Relaxed structures: Sc on InGaAs2(001)

The contact is strained to fit the semiconductor's face, in one or more orientations, and the learned potential PET-MAD chose the terminations. DFT then relaxed each cell, with the semiconductor's middle held.

A periodic cell with two interfaces (As38Ga15In16Sc35), relaxed in r2SCAN:
104
Lattice="4.1541 4.1541 0 -8.3083 8.3083 0 -1.1194 1.1227 36.2388" pbc="T T T"
As -2.077 4.154 0
As 2.077 4.154 0
As -6.231 8.308 0
As -2.077 8.308 0
In -2.077 2.077 1.597
In -6.231 6.231 1.597
In -2.077 6.231 1.597
In -6.231 10.385 1.597
As 0 2.077 3.195
As -4.154 6.231 3.195
As 0 6.231 3.195
As -4.154 10.385 3.195
Ga -4.154 4.154 4.557
Ga 0 4.154 4.557
Ga -8.308 8.308 4.557
Ga -4.154 8.308 4.557
As 2.083 4.004 5.887
As -2.095 4.056 5.921
As -2.067 8.423 5.888
As -6.205 8.456 6.003
In -2.081 6.266 7.278
In 1.88 6.041 7.479
In -6.212 6.337 7.543
In -6.465 10.453 7.902
As -0.331 6.052 9.151
As -3.899 6.165 9.158
As -3.967 10.567 9.335
As -1.125 1.75 9.856
Sc 0.705 3.789 10.231
Sc -2.879 3.705 10.305
Ga -4.044 8.37 10.505
Sc -5.899 5.905 10.854
Sc -4.254 12.527 11.553
Sc -2.288 6.675 11.675
As -6.258 10.526 11.797
As -0.858 4.471 12.395
As -0.167 8.421 12.411
As -2.73 11.03 13.078
Sc -4.808 8.876 13.197
Sc 1.039 3.319 13.949
Sc -0.166 6.355 14.077
As -3.018 7.084 14.355
Ga -1.469 1.579 14.518
Sc -1.366 9.394 14.579
Sc -2.331 4.378 14.819
Sc -7.833 8.026 15.188
Ga -5.647 10.128 15.703
Sc -4.863 7.751 16.493
Sc 0.2 2.205 16.82
Sc -1.86 7.117 16.825
Sc 1.235 6.175 16.911
Sc -4.059 4.972 17.782
Sc -3.011 10.081 17.768
Sc -5.54 11.9 17.832
Sc -1.05 4.493 17.944
Sc -6.583 8.895 19.05
Sc -3.595 7.623 19.383
Sc -0.424 6.891 19.807
Sc -1.302 1.769 19.868
Sc 0.769 3.771 20.278
Sc -2.414 4.765 20.69
Sc -5.575 5.64 20.796
Sc -4.411 10.775 20.957
As -5.567 8.234 21.501
Sc -2.926 7.396 22.236
As -0.264 7.881 22.367
As 2.497 4.287 22.456
Sc -7.405 9.956 22.459
Sc -1.933 2.846 23.073
Sc -0.096 5.287 23.122
As -3.159 9.886 23.312
Sc -5.312 7.55 24.293
In -2.91 5.448 24.428
Sc -4.827 11.392 24.785
Sc -1.617 8.416 24.923
As -7.1 9.359 24.966
In 0.219 3.64 25.482
In 0.88 6.845 25.859
As -6.005 6.285 26.754
In -3.911 8.247 26.819
As -1.329 7.128 27.498
Sc -7.024 8.629 27.465
As -5.367 11.622 27.486
As -1.267 3.069 27.596
Ga -1.06 9.209 28.801
Ga -1.209 5.137 28.903
Ga -4.902 9.617 28.942
Ga 2.922 5.248 29.008
As -7.268 9.404 30.243
As -3.231 5.273 30.288
As 0.866 5.26 30.322
As -2.99 9.454 30.39
In -3.196 3.2 31.916
In 0.958 3.2 31.916
In -7.351 7.354 31.916
In -3.197 7.354 31.916
As -1.119 3.2 33.513
As -5.274 7.354 33.513
As -1.119 7.354 33.513
As -5.274 11.508 33.513
Ga -1.119 1.123 34.876
Ga -5.274 5.277 34.876
Ga -1.119 5.277 34.876
Ga -5.274 9.431 34.876

A periodic cell with two interfaces (As47Ga20In21Sc64), relaxed in r2SCAN:
152
Lattice="4.1541 4.1541 0 -12.4624 8.3083 0 -6.8405 2.8774 42.643" pbc="T T T"
As -6.231 4.154 0
As -2.077 4.154 0
As 2.077 4.154 0
As -10.385 8.308 0
As -6.231 8.308 0
In -2.077 2.077 1.597
In -6.231 6.231 1.597
In -2.077 6.231 1.597
In -10.385 10.385 1.597
In -6.231 10.385 1.597
As 0 2.077 3.195
As -8.308 6.231 3.195
As -4.154 6.231 3.195
As 0 6.231 3.195
As -8.308 10.385 3.195
Ga -4.154 4.154 4.557
Ga 0 4.154 4.557
Ga -12.462 8.308 4.557
Ga -8.308 8.308 4.557
Ga -4.154 8.308 4.557
As -6.229 4.139 5.914
As 2.085 4.145 5.947
As -2.078 4.16 5.917
As -10.385 8.31 5.929
As -6.239 8.315 5.941
In -2.098 2.092 7.514
In -6.197 6.211 7.5
In -2.07 6.227 7.521
In -10.362 10.365 7.547
In -6.261 10.403 7.539
As -0.011 2.303 9.185
As -8.289 5.98 9.158
As -4.141 6.125 9.207
As -0.004 6.313 9.215
As -8.305 10.375 9.263
Ga -8.126 8.037 10.632
Ga -12.624 8.555 10.665
Ga -4.136 4.141 10.846
Ga -0.007 4.364 10.848
Ga -4.126 8.098 10.818
Sc -6.22 6.035 11.305
Sc -2.066 6.237 11.335
Sc -6.177 9.909 11.315
Sc -10.436 10.86 11.348
Sc -2.05 2.256 11.354
As -10.366 8.307 11.635
Sc -4.131 4.144 13.498
Sc 0.016 4.273 13.509
Sc -8.329 8.049 13.455
Sc -4.144 8.211 13.473
Sc -12.399 8.554 13.482
As -6.144 6.135 14.024
As -2.129 2.155 14.073
As -2.054 6.275 14.105
As -6.273 9.968 14.084
As -10.319 10.773 14.125
Sc -8.281 10.35 16.032
Sc -6.12 7.966 16.129
Sc -4.434 2.401 16.223
Sc -6.709 4.62 16.237
Sc -3.782 5.851 16.239
Sc -10.403 12.681 16.189
Sc -1.424 3.534 16.327
Sc -9.232 6.923 16.303
Sc -11.439 9.568 16.354
Sc -11.141 7.472 18.798
Sc -7.896 8.442 18.779
Sc -4.653 9.233 18.795
Sc -3.295 3.805 18.868
Sc 0.034 4.704 18.858
Sc -5.662 6.079 18.864
Sc -2.302 6.934 18.866
Sc -13.425 9.844 18.89
Sc -10.161 10.721 18.892
Sc -9.195 7.069 21.288
Sc -6.904 4.735 21.394
Sc -3.665 5.656 21.399
Sc -5.987 7.999 21.425
Sc -11.499 9.367 21.426
Sc -8.267 10.306 21.422
Sc -4.554 2.447 21.455
Sc -13.785 11.723 21.47
Sc -10.569 12.644 21.454
Sc -8.76 5.245 23.91
Sc -5.529 6.072 23.873
Sc -7.955 8.383 23.92
Sc -2.354 6.962 23.955
Sc -11.058 7.438 23.973
Sc -10.177 10.784 23.957
Sc -3.261 3.741 24.074
Sc -13.383 9.774 24.065
Sc -12.491 13.02 24.101
Sc -5.946 8.075 26.239
Sc -6.915 4.55 26.428
Sc -8.254 10.364 26.442
Sc -3.639 5.731 26.615
Sc -11.408 9.474 26.583
Sc -4.595 2.492 26.739
Sc -13.754 11.652 26.747
Sc -10.624 12.704 26.694
Sc -9.023 6.912 27.217
As -5.982 6.216 28.101
As -11.351 7.721 28.506
As -7.03 9.064 28.494
As -2.414 6.803 28.877
As -11.362 11.326 28.928
As -15.206 10.984 28.995
Sc -4.689 8.15 29.377
Sc -9.548 9.449 29.402
Sc -4.563 4.519 29.501
Sc -13.234 9.276 29.47
Sc -13.097 13.238 29.592
In -7.829 6.681 30.438
Sc -10.913 6.467 30.828
Sc -2.362 7.075 31.698
Sc -11.109 11.053 31.722
Sc -15.245 11.218 31.79
In -4.931 5.519 32.183
In -12.998 8.802 32.247
In -8.992 8.849 32.211
In -4.905 8.602 32.326
In -13.045 13.158 32.465
As -6.889 4.896 33.941
As -6.943 9.114 33.928
As -15.056 9.073 34.029
As -10.988 9.162 33.999
As -15.263 13.234 33.958
Ga -10.985 7.02 35.332
Ga -6.871 7.027 35.31
Ga -2.665 7.027 35.378
Ga -15.139 11.178 35.396
Ga -10.977 11.17 35.449
As -8.925 7.027 36.711
As -4.782 7.025 36.694
As -17.219 11.17 36.734
As -13.073 11.193 36.742
As -8.879 11.193 36.737
In -8.918 4.955 38.32
In -4.763 4.955 38.32
In -13.072 9.109 38.32
In -8.918 9.109 38.32
In -13.072 13.263 38.32
As -6.841 4.955 39.918
As -15.149 9.109 39.918
As -10.995 9.109 39.918
As -6.841 9.109 39.918
As -15.149 13.263 39.918
Ga -10.995 7.032 41.28
Ga -6.841 7.032 41.28
Ga -2.686 7.032 41.28
Ga -15.149 11.186 41.28
Ga -10.995 11.186 41.28

A periodic cell with two interfaces (As29Ga11In12Sc33), relaxed in r2SCAN:
85
Lattice="4.1541 4.1541 0 -8.3083 4.1541 0 -3.3079 2.3354 39.1958" pbc="T T T"
As -6.231 4.154 0
As -2.077 4.154 0
As 2.077 4.154 0
In -2.077 2.077 1.597
In -6.231 6.231 1.597
In -2.077 6.231 1.597
As 0 2.077 3.195
As -4.154 6.231 3.195
As 0 6.231 3.195
Ga -4.154 4.154 4.557
Ga 0 4.154 4.557
Ga -4.154 8.308 4.557
As -2.068 4.061 5.938
As -6.234 4.194 5.909
As 2.061 4.199 5.954
In -2.23 6.196 7.396
In -6.224 6.286 7.539
In -2.066 2.052 7.693
As -4.376 2.386 9.119
As -4.129 6.646 9.142
As 0.122 1.875 9.424
Ga -0.838 4.086 9.858
Sc -5.562 4.776 10.435
Sc -2.462 5.819 11.059
Sc -2.709 2.101 11.203
Ga -5.418 7.863 12.096
Sc 0.357 2.17 12.237
As -3.834 4.143 12.429
As -0.379 4.715 12.441
As -7.033 3.826 12.573
Sc -5.29 5.725 13.975
Sc -0.939 6.703 14.18
Sc 1.552 4.684 14.326
Sc -1.982 3.749 14.358
As -8.004 6.612 15.12
Sc -3.754 8.184 15.076
Sc -3.812 3.787 17.01
Sc -0.242 4.643 17.012
Sc -6.032 6.333 17.046
Sc -1.278 1.477 17.227
Sc -2.618 6.729 17.275
Sc -7.506 4.825 19.496
Sc -6.762 8.14 19.641
Sc -1.743 3.37 19.686
Sc -4.211 5.683 19.71
Sc -0.748 6.574 19.688
Sc -9.464 5.39 21.967
Sc -6.151 6.192 22.144
Sc -2.773 7.23 22.136
Sc -3.538 3.897 22.33
Sc -0.231 4.801 22.289
As -7.834 5.111 24.174
Sc -1.513 2.819 24.63
Sc -6.656 7.835 24.738
Sc -5.319 4.554 25.046
Sc -3.474 6.707 25.089
Sc -0.419 5.806 25.36
As -2.868 4.287 26.257
As -5.626 6.696 26.829
As -6.529 9.657 26.897
Sc -8.011 5.005 27.036
As -1.822 7.259 27.245
Sc -0.683 3.724 27.955
Sc -3.729 5.74 28.32
Sc -3.796 2.578 28.804
As -8.329 5.736 29.613
In -5.546 7.573 29.761
In -5.967 4.378 30.118
In -2.367 4.451 30.52
As -7.945 8.731 30.535
Ga -3.177 6.712 31.683
Ga -3.357 2.452 31.924
Ga -7.609 6.598 31.923
As -5.363 6.501 33.127
As -9.612 6.459 33.314
As -1.231 6.515 33.311
In -5.385 4.413 34.873
In -1.231 4.413 34.873
In -5.385 8.567 34.873
As -7.462 4.413 36.47
As -3.308 4.413 36.47
As -7.462 8.567 36.47
Ga -3.308 2.335 37.833
Ga -7.462 6.49 37.833
Ga -3.308 6.49 37.833
